Relaxed crystal structures

Ni2FeO4 (C2/m), relaxed in r2SCAN+U:
{"group": "C2/m", "cell": {"a": 10.131, "b": 5.838, "c": 5.887, "beta": 124.32}, "sites": [["Ni", "2a", 0, 0, 0], ["Ni", "2c", 0, 0, 0.5], ["Ni", "4i", 0.3767, 0, 0.6263], ["Fe", "4e", 0.25, 0.25, 0], ["O", "4i", 0.2428, 0, 0.7612], ["O", "4i", 0.2478, 0, 0.2299], ["O", "8j", 0.0114, 0.2302, 0.7754]]}

MgNiFeO4 (Imma), relaxed in r2SCAN+U:
{"group": "Imma", "cell": {"a": 5.937, "b": 6.092, "c": 8.025}, "sites": [["Ni", "4e", 0, 0.25, 0.8786], ["Mg", "4b", 0, 0, 0.5], ["Fe", "4c", 0.25, 0.25, 0.25], ["O", "8h", 0, 0.4726, 0.2467], ["O", "8i", 0.267, 0.25, 0.0178]]}
